Relaxed point defects in ScVO4 (I41/a)

Each is one defect in a periodic cell, named by the atoms that it adds and removes. Nearby atoms may have rearranged, and its site needn't be the most stable one. Unless it was free, the lattice is the bulk crystal's, which may come from another functional.

One interstitial H atom (HO64Sc16V16, charge -1), loosely relaxed in r2SCAN:
97
Lattice="-9.7023 0 0 0 -9.7023 0 -4.8512 -4.8512 10.6206" pbc="T T T"
O -5.996 -6.861 0.432
O -1.138 -6.888 0.435
O -8.543 -5.277 0.417
O -3.704 -5.269 0.445
O -5.997 -2.007 0.429
O -1.155 -2.05 0.423
O -8.536 -0.432 0.424
O -3.662 -0.39 0.453
Sc -9.662 -8.507 1.329
Sc -4.851 -8.496 1.321
V -7.27 -6.06 1.296
V -2.427 -6.097 1.296
Sc -9.708 -3.669 1.301
Sc -4.858 -3.646 1.314
V -2.429 -1.258 1.311
V -7.264 -1.215 1.313
O -8.081 -2.501 2.147
O -6.464 -9.632 2.171
O -3.206 -7.372 2.187
O -8.067 -7.307 2.193
O -1.64 -4.852 2.193
O -6.479 -4.796 2.192
O -3.233 -2.51 2.192
O -1.502 -9.815 2.305
O -4.039 -9.666 3.095
O -8.847 -9.571 3.088
O -10.504 -7.366 3.102
O -5.637 -7.328 3.097
O -8.915 -4.81 3.075
O -4.067 -4.795 3.105
O -10.511 -2.588 3.082
O -5.67 -2.478 3.096
V -9.911 -10.816 3.762
Sc -7.299 -3.692 3.941
V -4.857 -10.918 3.98
Sc -2.453 -8.471 3.998
Sc -7.282 -8.429 3.97
V -9.727 -6.071 3.959
V -4.859 -6.06 3.989
Sc -2.448 -3.673 3.98
H -7.619 -10.992 4.402
O -8.363 -11.604 4.689
O -6.222 -10.139 4.802
O -10.991 -5.275 4.844
O -3.593 -11.731 4.854
O -11.028 -10.077 4.87
O -3.585 -6.859 4.861
O -8.447 -6.827 4.859
O -6.141 -5.261 4.863
O -3.657 -9.302 5.734
O -8.456 -4.368 5.734
O -10.934 -2.817 5.727
O -8.438 -9.26 5.795
O -10.981 -7.684 5.76
O -6.131 -7.685 5.76
O -3.593 -4.436 5.754
O -6.139 -2.824 5.767
Sc -12.138 -10.91 6.624
Sc -12.127 -6.062 6.632
Sc -7.297 -6.038 6.635
V -4.868 -3.632 6.625
Sc -7.28 -10.887 6.718
V -9.713 -8.478 6.653
V -4.872 -8.475 6.656
V -9.718 -3.615 6.658
O -4.058 -12.077 7.511
O -8.901 -12.021 7.494
O -5.666 -9.765 7.523
O -10.517 -9.749 7.523
O -8.904 -7.191 7.515
O -4.044 -7.21 7.51
O -10.512 -4.913 7.507
O -5.658 -4.897 7.517
O -11.321 -12.083 8.381
O -6.477 -12.08 8.428
O -12.934 -9.77 8.384
O -8.087 -9.739 8.438
O -11.324 -7.223 8.401
O -6.469 -7.228 8.401
O -12.927 -4.918 8.406
O -8.083 -4.885 8.409
V -12.119 -13.351 9.268
V -7.267 -13.348 9.316
Sc -9.708 -10.91 9.286
Sc -4.843 -10.927 9.288
V -12.129 -8.499 9.262
V -7.266 -8.477 9.309
Sc -9.707 -6.064 9.278
Sc -4.845 -6.07 9.288
O -10.844 -14.132 10.149
O -13.399 -7.714 10.136
O -6.008 -14.16 10.2
O -13.374 -12.557 10.167
O -8.538 -12.532 10.168
O -10.87 -9.288 10.165
O -6.006 -9.315 10.172
O -8.539 -7.67 10.18

One interstitial H atom (HO64Sc16V16, atomic moments summing to 0.9 μB), loosely relaxed in r2SCAN:
97
Lattice="-9.7023 0 0 0 -9.7023 0 -4.8512 -4.8512 10.6206" pbc="T T T"
O -5.998 -6.861 0.431
O -1.137 -6.878 0.432
O -8.546 -5.273 0.413
O -3.707 -5.283 0.444
O -5.995 -2.004 0.43
O -1.167 -2.036 0.421
O -8.54 -0.43 0.416
O -3.651 -0.411 0.458
Sc -9.657 -8.506 1.341
Sc -4.848 -8.5 1.321
V -7.269 -6.05 1.287
V -2.43 -6.106 1.294
Sc -9.714 -3.661 1.318
Sc -4.86 -3.654 1.308
V -2.421 -1.258 1.327
V -7.269 -1.21 1.301
O -6.469 -9.641 2.169
O -3.198 -7.382 2.186
O -8.053 -7.292 2.189
O -1.651 -4.864 2.198
O -6.49 -4.792 2.191
O -8.071 -2.483 2.157
O -3.226 -2.52 2.18
O -1.525 -9.801 2.301
O -4.05 -9.679 3.091
O -8.847 -9.535 3.088
O -10.497 -7.354 3.098
O -5.625 -7.327 3.097
O -8.917 -4.81 3.076
O -4.078 -4.807 3.1
O -10.515 -2.618 3.075
O -5.65 -2.476 3.096
V -9.897 -10.828 3.75
V -4.86 -10.92 3.983
Sc -2.438 -8.491 4.011
Sc -7.296 -8.432 3.963
V -9.727 -6.068 3.959
V -4.857 -6.064 3.994
Sc -7.299 -3.688 3.951
Sc -2.437 -3.67 3.973
H -7.611 -11.001 4.39
O -8.333 -11.613 4.713
O -6.202 -10.135 4.808
O -10.985 -5.274 4.847
O -3.598 -11.723 4.851
O -11.059 -10.063 4.885
O -3.586 -6.851 4.864
O -8.45 -6.82 4.86
O -6.142 -5.272 4.861
O -3.672 -9.289 5.737
O -8.454 -4.367 5.739
O -3.592 -4.431 5.748
O -10.936 -2.827 5.732
O -8.437 -9.259 5.791
O -10.984 -7.674 5.765
O -6.133 -7.689 5.761
O -6.125 -2.834 5.763
Sc -12.113 -10.888 6.604
V -9.718 -8.486 6.64
Sc -12.127 -6.059 6.634
Sc -7.298 -6.044 6.641
V -4.856 -3.628 6.631
Sc -7.287 -10.899 6.706
V -4.88 -8.474 6.659
V -9.718 -3.618 6.653
O -4.058 -12.069 7.508
O -8.909 -12.033 7.5
O -5.667 -9.76 7.527
O -10.503 -9.744 7.539
O -8.914 -7.202 7.513
O -4.057 -7.211 7.514
O -10.502 -4.913 7.508
O -5.65 -4.897 7.517
O -11.326 -12.085 8.379
O -6.483 -12.081 8.425
O -12.929 -9.757 8.381
O -8.079 -9.747 8.431
O -11.336 -7.222 8.407
O -6.48 -7.227 8.403
O -12.92 -4.91 8.403
O -8.076 -4.889 8.408
V -12.117 -13.347 9.272
V -7.266 -13.349 9.311
Sc -9.71 -10.911 9.287
Sc -4.843 -10.923 9.284
V -12.134 -8.495 9.271
V -7.271 -8.484 9.3
Sc -9.706 -6.069 9.274
Sc -4.848 -6.061 9.282
O -13.401 -7.708 10.145
O -10.844 -14.134 10.151
O -6.008 -14.148 10.199
O -13.372 -12.555 10.166
O -8.537 -12.546 10.169
O -10.876 -9.287 10.171
O -6.014 -9.299 10.175
O -8.542 -7.691 10.171

One interstitial H atom (HO128Sc32V32, charge +1), loosely relaxed in r2SCAN:
193
Lattice="9.7023 9.7023 0 -9.7023 9.7023 0 0 9.7023 10.6206" pbc="T T T"
O -1.153 2.85 0.428
O 1.157 4.439 0.43
O -1.158 7.694 0.443
O 3.698 7.7 0.445
O -8.558 9.309 0.446
O 1.158 9.279 0.445
O 6.015 9.287 0.442
O -6.003 12.544 0.435
O -1.154 12.543 0.437
O -3.694 14.128 0.44
O 1.158 14.132 0.443
O -1.148 17.386 0.444
O -3.697 4.429 0.451
O -6.012 7.692 0.46
O -3.697 9.273 0.452
O 3.698 12.557 0.452
Sc -0.006 1.242 1.192
V -2.431 3.63 1.314
V 2.432 3.649 1.307
Sc -4.849 6.064 1.331
Sc 0.006 6.065 1.319
Sc 4.852 6.062 1.318
V -7.276 8.51 1.308
V -2.427 8.479 1.327
V 2.429 8.492 1.324
V 7.277 8.477 1.312
Sc -4.845 10.918 1.316
Sc 0.002 10.911 1.326
Sc 4.849 10.912 1.322
V -2.426 13.328 1.315
V 2.427 13.347 1.328
Sc -0.005 15.746 1.311
O -1.611 4.849 2.226
O -3.212 7.206 2.212
O 1.64 7.224 2.206
O -1.638 9.747 2.208
O -6.528 9.774 2.212
O 3.217 9.762 2.206
O -8.073 12.106 2.195
O -3.21 12.059 2.2
O 1.641 12.081 2.211
O 6.517 12.054 2.204
O -6.485 14.614 2.2
O -1.636 14.589 2.201
O 3.206 14.633 2.204
O -3.21 16.917 2.199
O -1.587 19.404 2.211
O 1.557 17.058 2.271
O 0.796 4.918 3.102
O -0.787 7.209 3.096
O 4.07 7.223 3.105
O -4.077 9.747 3.1
O 0.792 9.758 3.099
O 5.649 9.751 3.095
O -5.623 12.078 3.097
O -0.783 12.067 3.097
O 4.077 12.083 3.1
O -4.062 14.605 3.098
O 0.798 14.625 3.093
O 5.647 14.599 3.096
O -0.816 16.844 3.118
O 4.049 16.93 3.096
O 8.961 11.948 3.152
O 0.742 19.654 3.208
H 0.111 20.437 3.446
Sc -2.415 6.053 3.978
Sc 2.433 6.07 3.98
V 0.005 8.483 3.974
Sc -7.172 10.949 4.02
Sc -2.417 10.907 3.976
Sc 2.428 10.916 3.979
Sc 7.226 10.908 3.986
V -9.673 13.337 3.963
V -4.841 13.345 3.992
V 0.005 13.344 3.967
V 4.858 13.344 3.992
Sc -2.451 15.732 3.991
Sc 2.435 15.762 3.977
V -0.042 18.116 3.957
V -4.845 18.188 3.987
V 4.854 18.181 3.988
O 8.458 14.087 4.846
O 1.249 17.442 4.844
O -1.251 18.94 4.835
O 1.273 7.699 4.861
O -1.265 9.266 4.858
O 3.591 9.281 4.863
O -3.571 12.546 4.859
O 6.131 12.542 4.863
O 1.273 12.564 4.854
O -6.113 14.134 4.864
O -1.263 14.122 4.856
O 3.582 14.139 4.859
O -3.575 17.394 4.865
O 6.124 17.387 4.858
O 3.587 18.984 4.869
O 1.289 22.27 4.851
O -1.261 6.831 5.746
O 1.275 10.128 5.748
O -1.265 11.694 5.749
O 3.592 11.709 5.749
O 1.268 15 5.745
O 6.13 14.964 5.747
O 3.577 16.563 5.748
O -3.578 10.115 5.752
O -6.097 11.72 5.764
O -8.426 14.978 5.76
O -3.579 14.966 5.759
O -6.114 16.559 5.758
O -1.25 16.557 5.753
O -3.574 19.815 5.753
O 1.293 19.862 5.8
O -1.251 21.361 5.772
Sc -2.415 8.476 6.631
Sc 2.425 8.49 6.635
V -4.834 10.906 6.642
V 0.004 10.91 6.633
V 4.854 10.911 6.63
Sc -2.415 13.331 6.635
Sc 2.428 13.343 6.63
V -9.695 15.761 6.641
V -4.849 15.764 6.636
V 0.004 15.764 6.648
V 4.854 15.763 6.618
Sc -2.414 23.025 6.641
Sc -7.271 13.352 6.656
Sc -2.43 18.178 6.66
Sc 2.432 18.208 6.659
V 0.015 20.613 6.684
O -0.785 9.639 7.511
O -4.048 12.174 7.522
O 0.795 12.186 7.503
O -5.639 14.5 7.52
O -0.79 14.49 7.517
O 4.069 14.5 7.507
O -8.909 17.034 7.523
O -4.06 17.03 7.52
O 0.799 17.044 7.51
O 5.642 17.025 7.508
O -0.79 19.318 7.522
O -5.64 19.354 7.519
O 4.062 19.353 7.524
O -4.053 21.875 7.513
O 0.8 21.912 7.535
O -0.787 24.191 7.51
O 1.639 9.648 8.407
O -1.629 12.18 8.401
O 3.225 12.179 8.398
O -3.214 14.493 8.415
O 1.638 14.51 8.393
O 6.495 14.492 8.409
O -6.483 17.039 8.416
O -1.631 17.017 8.405
O 3.221 17.041 8.414
O 8.071 17.029 8.404
O -3.216 19.34 8.417
O 6.486 19.35 8.399
O 1.632 19.363 8.417
O -1.623 21.868 8.404
O 3.226 21.891 8.418
O 1.641 24.217 8.419
V -2.433 10.92 9.276
V 2.437 10.914 9.278
Sc -4.851 13.344 9.291
Sc 4.858 13.341 9.287
Sc 0.004 13.36 9.272
V -7.269 15.775 9.304
V -2.429 15.762 9.296
V 2.429 15.771 9.289
Sc -9.7 18.181 9.284
Sc -4.847 18.188 9.293
Sc 0 18.19 9.29
Sc 4.855 18.19 9.292
V -2.421 20.609 9.293
V 2.431 20.626 9.3
Sc 0.006 23.04 9.29
V -2.421 25.465 9.288
O 1.158 11.722 10.142
O -1.164 14.974 10.181
O 3.694 14.973 10.167
O -3.696 16.553 10.177
O 1.159 16.56 10.168
O 6.017 16.559 10.17
O -6.015 19.816 10.177
O -1.157 19.82 10.176
O 3.698 19.83 10.176
O 8.541 19.819 10.153
O -3.689 21.403 10.17
O 1.165 21.411 10.184
O 6.012 21.412 10.169
O -1.15 24.673 10.167
O 3.701 24.681 10.176
O 1.176 26.273 10.202

One interstitial H atom (HO64Sc16V16, charge +1), loosely relaxed in HSE06:
97
Lattice="-9.7023 0 0 0 -9.7023 0 -4.8512 -4.8512 10.6206" pbc="T T T"
O -1.157 -6.854 0.426
O -8.554 -5.279 0.44
O -8.557 -0.404 0.449
O -6.011 -6.842 0.455
O -3.704 -5.282 0.468
O -6.015 -1.997 0.478
O -1.151 -2.012 0.453
O -3.69 -0.428 0.46
Sc -9.711 -8.463 1.179
Sc -4.852 -8.49 1.31
V -2.439 -6.089 1.303
V -7.274 -6.042 1.311
Sc -9.707 -3.658 1.305
Sc -4.854 -3.638 1.328
V -7.279 -1.185 1.312
V -2.431 -1.239 1.313
O -1.607 -9.721 2.202
O -6.539 -9.626 2.204
O -3.173 -7.365 2.188
O -8.058 -7.286 2.186
O -1.629 -4.889 2.22
O -6.518 -4.761 2.188
O -3.195 -2.503 2.197
O -8.131 -2.344 2.26
O -4.088 -9.67 3.112
O -5.601 -7.313 3.113
O -8.918 -4.777 3.106
O -4.08 -4.816 3.116
O -10.506 -2.574 3.128
O -5.636 -2.474 3.115
O -8.968 -9.462 3.214
O -10.431 -7.468 3.16
H -9.594 -8.675 3.445
V -9.748 -11.001 3.955
V -4.849 -10.933 4
Sc -7.173 -8.454 4.021
Sc -2.475 -8.505 3.985
V -9.676 -6.069 3.952
V -4.84 -6.061 4.014
Sc -2.446 -3.688 3.997
Sc -7.265 -3.641 3.984
O -8.462 -11.651 4.835
O -10.951 -10.195 4.823
O -8.419 -6.81 4.837
O -10.939 -5.341 4.839
O -3.576 -11.717 4.855
O -6.113 -10.129 4.864
O -3.561 -6.859 4.859
O -6.119 -5.273 4.858
O -3.574 -9.292 5.765
O -8.413 -9.225 5.815
O -10.947 -7.769 5.789
O -6.083 -7.687 5.765
O -8.437 -4.387 5.769
O -3.577 -4.445 5.759
O -10.946 -2.885 5.761
O -6.121 -2.848 5.755
V -4.831 -8.495 6.64
Sc -12.104 -6.093 6.648
V -4.851 -3.642 6.614
Sc -12.125 -10.942 6.66
Sc -7.276 -10.894 6.659
V -9.687 -8.495 6.696
Sc -7.275 -6.048 6.657
V -9.696 -3.643 6.667
O -8.914 -12.059 7.511
O -4.076 -12.087 7.493
O -10.482 -9.797 7.516
O -5.631 -9.741 7.512
O -8.915 -7.189 7.529
O -4.054 -7.243 7.52
O -10.484 -4.922 7.513
O -5.623 -4.895 7.498
O -11.341 -12.108 8.409
O -6.5 -12.06 8.416
O -12.908 -9.762 8.422
O -8.065 -9.728 8.432
O -11.332 -7.247 8.426
O -6.492 -7.211 8.426
O -12.899 -4.924 8.423
O -8.063 -4.874 8.411
V -12.124 -13.361 9.285
V -7.281 -13.321 9.283
Sc -9.708 -10.913 9.291
Sc -4.853 -10.903 9.28
V -12.129 -8.499 9.298
V -7.274 -8.472 9.301
Sc -9.695 -6.066 9.295
Sc -4.848 -6.072 9.291
O -6.017 -14.129 10.14
O -13.393 -12.549 10.131
O -10.866 -14.132 10.176
O -8.539 -12.549 10.169
O -10.866 -9.272 10.168
O -6.02 -9.271 10.172
O -13.374 -7.7 10.188
O -8.535 -7.697 10.18

One interstitial H atom (HO64Sc16V16, atomic moments summing to 0.9 μB), loosely relaxed in HSE06:
97
Lattice="-9.7023 0 0 0 -9.7023 0 -4.8512 -4.8512 10.6206" pbc="T T T"
O -1.141 -6.865 0.44
O -5.998 -6.848 0.438
O -8.544 -5.283 0.422
O -5.996 -1.992 0.44
O -1.17 -2.021 0.435
O -8.538 -0.44 0.428
O -3.704 -5.298 0.453
O -3.647 -0.425 0.472
Sc -9.651 -8.495 1.341
Sc -4.851 -8.495 1.321
V -2.43 -6.108 1.297
V -7.266 -6.047 1.285
Sc -9.717 -3.666 1.32
Sc -4.861 -3.657 1.304
V -2.42 -1.258 1.328
V -7.267 -1.209 1.298
O -6.479 -9.644 2.158
O -3.185 -7.384 2.176
O -8.039 -7.282 2.181
O -1.664 -4.867 2.189
O -6.502 -4.789 2.178
O -8.064 -2.471 2.156
O -3.217 -2.517 2.167
O -1.534 -9.797 2.294
O -4.065 -9.684 3.102
O -8.858 -9.528 3.091
O -10.485 -7.349 3.111
O -5.614 -7.327 3.106
O -8.931 -4.813 3.088
O -4.092 -4.81 3.106
O -10.512 -2.615 3.082
O -5.64 -2.475 3.105
V -9.895 -10.824 3.742
V -4.866 -10.922 3.984
Sc -2.439 -8.492 4.02
Sc -7.297 -8.43 3.961
V -9.728 -6.068 3.966
V -4.859 -6.064 3.993
Sc -7.294 -3.7 3.953
Sc -2.439 -3.674 3.972
H -7.616 -11.009 4.385
O -8.329 -11.612 4.709
O -3.605 -11.711 4.838
O -6.199 -10.143 4.802
O -10.983 -5.283 4.839
O -11.068 -10.071 4.874
O -8.455 -6.812 4.852
O -3.59 -6.836 4.854
O -6.14 -5.287 4.853
O -3.677 -9.276 5.748
O -8.456 -4.357 5.749
O -10.939 -2.841 5.745
O -8.441 -9.254 5.798
O -10.984 -7.685 5.78
O -6.133 -7.703 5.773
O -3.596 -4.417 5.76
O -6.122 -2.848 5.773
Sc -12.112 -10.882 6.598
V -9.717 -8.486 6.637
Sc -12.132 -6.058 6.633
Sc -7.296 -6.048 6.64
V -9.718 -3.619 6.649
V -4.858 -3.629 6.635
Sc -7.283 -10.903 6.71
V -4.883 -8.475 6.658
O -4.07 -12.071 7.499
O -8.919 -12.039 7.489
O -5.656 -9.759 7.519
O -10.488 -9.74 7.528
O -8.926 -7.21 7.502
O -4.07 -7.215 7.505
O -10.49 -4.91 7.495
O -5.639 -4.897 7.51
O -11.336 -12.084 8.39
O -6.492 -12.083 8.436
O -12.916 -9.751 8.392
O -8.065 -9.751 8.439
O -11.35 -7.222 8.419
O -6.492 -7.229 8.415
O -12.906 -4.903 8.414
O -8.062 -4.892 8.418
V -7.262 -13.351 9.307
V -12.112 -13.343 9.273
Sc -9.707 -10.913 9.287
Sc -4.84 -10.922 9.284
V -12.135 -8.492 9.273
V -7.272 -8.486 9.296
Sc -9.707 -6.071 9.27
Sc -4.844 -6.06 9.279
O -10.842 -14.122 10.14
O -13.398 -7.716 10.139
O -6.007 -14.135 10.189
O -13.365 -12.564 10.155
O -8.531 -12.562 10.159
O -10.877 -9.275 10.159
O -6.018 -9.283 10.164
O -8.539 -7.704 10.158

One interstitial Li atom (LiO64Sc16V16, atomic moments summing to 0.9 μB), loosely relaxed in r2SCAN:
97
Lattice="-9.7023 0 0 0 -9.7023 0 -4.8512 -4.8512 10.6206" pbc="T T T"
O -8.553 -5.268 0.443
O -6.005 -2.009 0.443
O -6.005 -6.875 0.454
O -1.176 -6.851 0.459
O -3.665 -5.272 0.515
O -1.19 -2.005 0.516
O -8.55 -0.401 0.453
O -3.681 -0.425 0.458
Li -2.427 -3.635 0.767
Sc -9.698 -8.474 1.322
Sc -4.859 -8.505 1.321
V -7.283 -6.084 1.309
Sc -9.602 -3.634 1.311
Sc -4.955 -3.643 1.311
V -7.274 -1.194 1.309
V -2.424 -6.11 1.391
V -2.431 -1.165 1.392
O -6.486 -9.656 2.214
O -1.616 -9.587 2.236
O -3.236 -7.388 2.236
O -8.069 -7.325 2.214
O -6.512 -4.817 2.207
O -1.629 -4.732 2.157
O -8.046 -2.459 2.207
O -3.227 -2.545 2.158
O -4.035 -9.715 3.082
O -8.918 -9.633 3.112
O -10.521 -7.263 3.084
O -5.636 -7.348 3.113
O -8.917 -4.774 3.104
O -4.055 -4.832 3.106
O -5.641 -2.504 3.104
O -10.502 -2.444 3.106
V -9.715 -10.895 3.999
V -4.876 -10.93 3.992
Sc -7.278 -8.489 3.985
Sc -2.426 -8.49 4.002
V -4.842 -6.084 3.999
V -9.68 -6.05 3.995
Sc -7.278 -3.639 4.005
Sc -2.428 -3.637 3.994
O -8.456 -11.719 4.866
O -3.599 -11.722 4.863
O -10.998 -10.118 4.874
O -6.137 -10.12 4.856
O -8.417 -6.859 4.857
O -3.557 -6.86 4.874
O -10.958 -5.256 4.862
O -6.101 -5.261 4.865
O -8.467 -9.301 5.734
O -6.089 -7.678 5.733
O -8.424 -4.45 5.737
O -6.134 -2.829 5.737
O -3.627 -9.292 5.763
O -10.929 -7.686 5.763
O -3.566 -4.425 5.759
O -10.993 -2.851 5.759
Sc -12.15 -10.93 6.643
Sc -7.327 -10.938 6.647
Sc -12.109 -6.048 6.643
Sc -7.229 -6.041 6.648
V -9.719 -3.68 6.606
V -4.839 -3.596 6.608
V -9.707 -8.525 6.657
V -4.849 -8.453 6.657
O -8.938 -12.149 7.516
O -4.092 -12.025 7.505
O -10.548 -9.779 7.509
O -5.756 -9.659 7.546
O -8.801 -7.32 7.546
O -4.008 -7.199 7.509
O -10.463 -4.952 7.505
O -5.618 -4.831 7.516
O -11.36 -12.088 8.42
O -6.501 -12.063 8.42
O -8.16 -9.906 8.357
O -12.971 -9.726 8.399
O -11.287 -7.251 8.399
O -6.396 -7.073 8.357
O -12.898 -4.889 8.42
O -8.054 -4.917 8.42
V -7.278 -8.489 8.984
V -12.129 -13.34 9.331
V -7.278 -13.341 9.291
Sc -9.705 -10.946 9.28
Sc -4.919 -10.842 9.313
V -12.129 -8.489 9.273
Sc -9.636 -6.135 9.314
Sc -4.851 -6.033 9.28
O -6.02 -9.221 10.117
O -8.535 -7.757 10.116
O -10.855 -14.155 10.188
O -6.01 -14.123 10.186
O -8.545 -12.556 10.185
O -13.402 -12.525 10.189
O -10.894 -9.313 10.174
O -13.363 -7.664 10.174

One interstitial Li atom (LiO128Sc32V32, charge +1), relaxed in r2SCAN:
193
Lattice="9.7023 9.7023 0 -9.7023 9.7023 0 0 9.7023 10.6206" pbc="T T T"
O -1.163 2.844 0.448
O -3.699 4.42 0.444
O -1.152 7.707 0.444
O 3.72 7.693 0.446
O -3.689 9.283 0.447
O 1.162 9.29 0.443
O 6.023 9.261 0.439
O 3.689 12.54 0.442
O -1.172 12.568 0.438
O 1.13 14.136 0.446
O 1.151 4.425 0.454
O -6.003 7.702 0.454
O -8.548 9.28 0.464
O -6.006 12.55 0.464
O -3.656 14.153 0.524
O -1.196 17.38 0.524
Li -2.426 15.766 0.855
Sc 0.003 1.223 1.335
Sc -4.844 6.061 1.328
Sc -0.007 6.067 1.328
V -7.26 8.507 1.329
V -2.421 8.492 1.33
V 2.431 8.493 1.314
Sc -4.855 10.904 1.335
Sc 0.005 10.914 1.325
Sc 4.846 10.916 1.325
V -7.294 13.322 1.329
V 2.419 13.337 1.314
V 7.271 13.337 1.33
Sc 4.703 6.034 1.377
V 7.269 8.545 1.382
V -2.419 13.284 1.38
Sc 0.147 15.795 1.376
O -1.643 4.91 2.204
O -3.209 7.218 2.203
O 1.645 7.228 2.196
O 3.217 9.748 2.211
O -6.483 9.767 2.216
O -1.629 9.762 2.209
O -3.229 12.025 2.235
O -8.072 12.063 2.216
O 1.633 12.082 2.211
O 6.48 12.068 2.21
O -6.52 14.589 2.242
O 3.205 14.601 2.196
O -1.61 14.654 2.152
O -3.243 16.877 2.152
O 1.668 16.942 2.242
O -1.623 19.508 2.235
O 0.774 4.916 3.112
O -0.784 7.232 3.092
O 4.048 7.203 3.121
O -4.06 9.745 3.106
O 5.666 9.712 3.067
O 0.789 9.77 3.098
O -5.645 12.071 3.121
O -0.816 12.118 3.068
O 4.061 12.06 3.098
O 8.91 12.086 3.106
O -4.057 14.587 3.12
O 0.801 14.627 3.12
O 5.634 14.598 3.093
O -0.797 16.945 3.12
O 4.076 16.914 3.112
O 0.793 19.46 3.121
Sc -2.427 6.064 3.973
V 0.002 8.497 3.976
Sc -2.428 10.91 3.994
Sc 2.425 10.915 3.985
V -4.861 13.334 4.011
V 4.847 13.333 3.977
V 9.696 13.346 3.995
V -0.002 13.35 3.982
Sc -7.298 15.761 4.009
Sc -2.427 15.766 4.002
Sc 2.445 15.771 4.009
V -4.851 18.182 3.981
V 0.008 18.197 4.011
V 4.856 18.187 3.994
Sc -2.424 20.622 3.994
Sc 2.425 20.617 4.004
O -1.276 14.14 4.85
O -3.577 17.392 4.85
O 1.27 7.705 4.857
O -1.262 9.291 4.862
O 3.597 9.285 4.861
O -3.585 12.546 4.881
O 1.253 12.545 4.861
O 6.112 12.539 4.862
O -6.128 14.136 4.886
O 3.579 14.124 4.857
O 8.422 14.13 4.869
O 1.275 17.396 4.886
O 6.13 17.402 4.868
O -1.267 18.985 4.881
O 3.583 18.979 4.87
O 1.267 22.255 4.871
O -1.254 6.866 5.728
O -1.264 11.722 5.744
O 6.104 14.964 5.728
O -3.589 19.81 5.743
O -3.581 10.129 5.758
O 1.279 10.128 5.756
O -6.119 11.704 5.771
O 3.572 11.703 5.756
O -8.452 14.974 5.767
O -3.587 14.976 5.766
O 1.268 14.971 5.767
O -6.121 16.56 5.768
O -1.266 16.556 5.767
O 3.599 16.558 5.767
O 1.268 19.827 5.771
O -1.271 21.402 5.759
V -0.003 6.089 6.636
Sc -2.409 8.511 6.617
Sc 2.431 8.495 6.639
V 0.007 10.931 6.624
V 4.843 10.899 6.623
Sc -2.429 13.34 6.643
Sc 2.42 13.335 6.639
Sc 7.259 13.318 6.617
V 4.853 15.741 6.636
V -4.857 15.762 6.648
V 0.004 15.769 6.648
Sc -2.423 18.192 6.643
Sc 2.429 18.194 6.648
V -0.002 20.62 6.646
V 4.853 20.614 6.646
Sc 2.422 23.04 6.648
O -0.779 9.682 7.518
O -4.063 12.179 7.528
O 0.792 12.19 7.521
O -5.65 14.498 7.533
O -0.79 14.497 7.519
O 4.038 14.486 7.512
O -8.89 17.046 7.512
O -4.062 17.035 7.518
O 0.798 17.034 7.533
O 5.697 16.978 7.531
O -5.644 19.342 7.521
O 4.076 19.332 7.523
O -0.789 19.352 7.528
O -4.073 21.85 7.518
O 0.774 21.902 7.523
O -0.847 24.257 7.532
O 6.432 14.419 8.333
O 8.121 17.113 8.333
O 1.637 9.646 8.423
O -1.638 12.183 8.419
O 3.213 12.184 8.422
O -3.217 14.497 8.415
O 1.633 14.498 8.424
O -6.485 17.033 8.424
O -1.635 17.035 8.414
O 3.236 17.026 8.412
O -3.214 19.349 8.418
O 6.492 19.344 8.414
O 1.64 19.357 8.418
O -1.642 21.889 8.414
O 3.21 21.877 8.418
O 1.615 24.208 8.412
V 7.276 15.766 9.047
Sc 0.011 8.507 9.294
Sc -0.007 13.34 9.295
V -2.426 15.766 9.293
V 2.429 15.765 9.293
Sc -4.846 18.191 9.295
Sc -0.003 18.196 9.293
Sc 4.866 18.177 9.28
V -7.277 20.617 9.301
V -2.432 20.621 9.295
V 2.425 20.617 9.31
V 7.282 20.612 9.296
Sc -4.863 23.025 9.294
Sc 4.853 23.038 9.293
Sc -0.016 23.056 9.28
V 2.421 25.469 9.293
O 6.096 16.491 10.086
O -1.246 24.743 10.087
O 1.161 11.707 10.185
O -1.156 14.979 10.174
O 3.694 14.966 10.187
O -3.696 16.553 10.174
O 1.173 16.561 10.178
O -6.013 19.825 10.184
O -1.158 19.842 10.177
O 3.7 19.812 10.176
O 8.54 19.808 10.189
O -3.69 21.426 10.19
O 1.15 21.422 10.177
O 6.008 21.392 10.177
O 3.677 24.673 10.178
O 1.155 26.268 10.187
